Relaxed structures from a DFT study of CH3CH2CHC adsorbed on Ru(0001)

They can include metastable forms and reference structures, such as a clean host or a free molecule. Learned potentials proposed many of the starting structures, and made any amorphous part.

A slab (C4H6Ru64), relaxed in rev-vdW-DF2 with the first 32 atoms held:
74
Lattice="10.8425 0 0 -5.4212 9.3898 0 0 0 25" pbc="T T F"
Ru 0 1.565 6
Ru 2.711 1.565 6
Ru 5.421 1.565 6
Ru 8.132 1.565 6
Ru -1.355 3.912 6
Ru 1.355 3.912 6
Ru 4.066 3.912 6
Ru 6.777 3.912 6
Ru -2.711 6.26 6
Ru 0 6.26 6
Ru 2.711 6.26 6
Ru 5.421 6.26 6
Ru -4.066 8.607 6
Ru -1.355 8.607 6
Ru 1.355 8.607 6
Ru 4.066 8.607 6
Ru 1.355 0.783 8.138
Ru 4.066 0.783 8.138
Ru 6.777 0.783 8.138
Ru 9.487 0.783 8.138
Ru 0 3.13 8.138
Ru 2.711 3.13 8.138
Ru 5.421 3.13 8.138
Ru 8.132 3.13 8.138
Ru -1.355 5.477 8.138
Ru 1.355 5.477 8.138
Ru 4.066 5.477 8.138
Ru 6.777 5.477 8.138
Ru -2.711 7.825 8.138
Ru 0 7.825 8.138
Ru 2.711 7.825 8.138
Ru 5.421 7.825 8.138
Ru 5.428 6.249 10.242
Ru 5.429 1.549 10.27
Ru 0.007 1.562 10.269
Ru 2.715 1.56 10.271
Ru 8.139 1.56 10.274
Ru -1.352 3.91 10.27
Ru 1.362 3.91 10.269
Ru 4.074 3.912 10.27
Ru 6.777 3.913 10.278
Ru 2.726 6.25 10.271
Ru -2.715 6.255 10.273
Ru 0.007 6.256 10.27
Ru -4.062 8.609 10.269
Ru -1.341 8.604 10.269
Ru 1.354 8.606 10.272
Ru 4.074 8.606 10.27
Ru 1.369 0.792 12.332
Ru 4.061 0.777 12.329
Ru 6.785 0.782 12.331
Ru 9.484 0.793 12.339
Ru 0.002 3.135 12.33
Ru 2.717 3.135 12.339
Ru 5.422 3.08 12.329
Ru 8.124 3.138 12.338
Ru -1.38 5.476 12.336
Ru 1.381 5.474 12.334
Ru -2.672 7.849 12.325
Ru -0.001 7.811 12.334
Ru 2.68 7.841 12.328
Ru 3.996 5.433 12.408
Ru 6.842 5.445 12.415
Ru 5.429 7.881 12.366
C 5.405 6.212 13.61
C 5.399 7.267 14.553
H 9.583 0.416 14.85
H 3.265 7.446 14.788
H 6.359 7.511 15.031
C 4.19 7.687 15.356
C 4.204 9.159 15.751
H 10.546 0.034 16.293
H 4.146 7.061 16.269
H 8.761 0.023 16.38

A slab (C4H6Ru64), relaxed in rev-vdW-DF2 with the first 32 atoms held:
74
Lattice="10.8425 0 0 -5.4212 9.3898 0 0 0 25" pbc="T T F"
Ru 0 1.565 6
Ru 2.711 1.565 6
Ru 5.421 1.565 6
Ru 8.132 1.565 6
Ru -1.355 3.912 6
Ru 1.355 3.912 6
Ru 4.066 3.912 6
Ru 6.777 3.912 6
Ru -2.711 6.26 6
Ru 0 6.26 6
Ru 2.711 6.26 6
Ru 5.421 6.26 6
Ru -4.066 8.607 6
Ru -1.355 8.607 6
Ru 1.355 8.607 6
Ru 4.066 8.607 6
Ru 1.355 0.783 8.138
Ru 4.066 0.783 8.138
Ru 6.777 0.783 8.138
Ru 9.487 0.783 8.138
Ru 0 3.13 8.138
Ru 2.711 3.13 8.138
Ru 5.421 3.13 8.138
Ru 8.132 3.13 8.138
Ru -1.355 5.477 8.138
Ru 1.355 5.477 8.138
Ru 4.066 5.477 8.138
Ru 6.777 5.477 8.138
Ru -2.711 7.825 8.138
Ru 0 7.825 8.138
Ru 2.711 7.825 8.138
Ru 5.421 7.825 8.138
Ru 5.429 6.25 10.241
Ru 5.43 1.549 10.271
Ru 0.006 1.562 10.268
Ru 2.716 1.56 10.27
Ru 8.139 1.56 10.272
Ru -1.352 3.911 10.27
Ru 1.363 3.911 10.269
Ru 4.074 3.911 10.269
Ru 6.777 3.914 10.278
Ru 2.725 6.25 10.271
Ru -2.715 6.255 10.273
Ru 0.008 6.257 10.27
Ru -4.061 8.609 10.269
Ru -1.341 8.604 10.27
Ru 1.353 8.605 10.277
Ru 4.075 8.608 10.27
Ru 1.364 0.791 12.332
Ru 4.061 0.777 12.33
Ru 6.787 0.785 12.331
Ru 9.487 0.802 12.33
Ru 0.001 3.133 12.33
Ru 2.716 3.133 12.339
Ru 5.421 3.08 12.328
Ru 8.124 3.136 12.338
Ru -1.381 5.478 12.336
Ru 1.379 5.472 12.334
Ru -2.672 7.848 12.326
Ru -0.006 7.81 12.334
Ru 2.687 7.845 12.338
Ru 3.992 5.425 12.399
Ru 6.842 5.447 12.417
Ru 5.424 7.883 12.369
C 5.398 6.201 13.602
C 5.328 7.26 14.538
H 3.183 7.553 14.592
H 6.254 7.525 15.069
C 4.06 7.603 15.288
H 4.113 8.647 15.639
H 3.68 5.614 16.08
C 3.798 6.643 16.452
H 2.884 6.925 16.994
H 4.637 6.655 17.163

A slab (C4H6Ru64), relaxed in rev-vdW-DF2 with the first 32 atoms held:
74
Lattice="10.8425 0 0 -5.4212 9.3898 0 0 0 25" pbc="T T F"
Ru 0 1.565 6
Ru 2.711 1.565 6
Ru 5.421 1.565 6
Ru 8.132 1.565 6
Ru -1.355 3.912 6
Ru 1.355 3.912 6
Ru 4.066 3.912 6
Ru 6.777 3.912 6
Ru -2.711 6.26 6
Ru 0 6.26 6
Ru 2.711 6.26 6
Ru 5.421 6.26 6
Ru -4.066 8.607 6
Ru -1.355 8.607 6
Ru 1.355 8.607 6
Ru 4.066 8.607 6
Ru 1.355 0.783 8.138
Ru 4.066 0.783 8.138
Ru 6.777 0.783 8.138
Ru 9.487 0.783 8.138
Ru 0 3.13 8.138
Ru 2.711 3.13 8.138
Ru 5.421 3.13 8.138
Ru 8.132 3.13 8.138
Ru -1.355 5.477 8.138
Ru 1.355 5.477 8.138
Ru 4.066 5.477 8.138
Ru 6.777 5.477 8.138
Ru -2.711 7.825 8.138
Ru 0 7.825 8.138
Ru 2.711 7.825 8.138
Ru 5.421 7.825 8.138
Ru 6.782 3.905 10.243
Ru 0.003 1.565 10.268
Ru 2.719 1.563 10.27
Ru 5.427 1.568 10.271
Ru 8.131 1.566 10.275
Ru -1.359 3.907 10.27
Ru 1.365 3.909 10.266
Ru 4.081 3.9 10.276
Ru -2.71 6.262 10.272
Ru 0.015 6.255 10.271
Ru 2.702 6.263 10.27
Ru 5.432 6.259 10.275
Ru -4.062 8.603 10.269
Ru -1.349 8.604 10.27
Ru 1.364 8.592 10.272
Ru 4.075 8.6 10.268
Ru 6.778 0.734 12.328
Ru 1.355 0.785 12.329
Ru 4.075 0.791 12.339
Ru 9.481 0.785 12.336
Ru -0.021 3.133 12.334
Ru 2.726 3.112 12.329
Ru -1.316 5.503 12.322
Ru 1.343 5.463 12.329
Ru 4.04 5.496 12.346
Ru -2.701 7.838 12.332
Ru -0.003 7.818 12.329
Ru 2.714 7.841 12.326
Ru 5.429 7.846 12.33
Ru 5.36 3.085 12.412
Ru 8.201 3.092 12.406
Ru 6.791 5.539 12.38
C 6.77 3.853 13.615
H 4.143 5.885 14.369
C 6.9 4.887 14.57
H 4.143 4.146 14.942
H -2.92 5.08 14.923
C 4.405 5.178 15.212
C 5.866 5.335 15.582
H 6.08 6.386 15.841
H 3.737 5.505 16.023
H 6.055 4.755 16.508
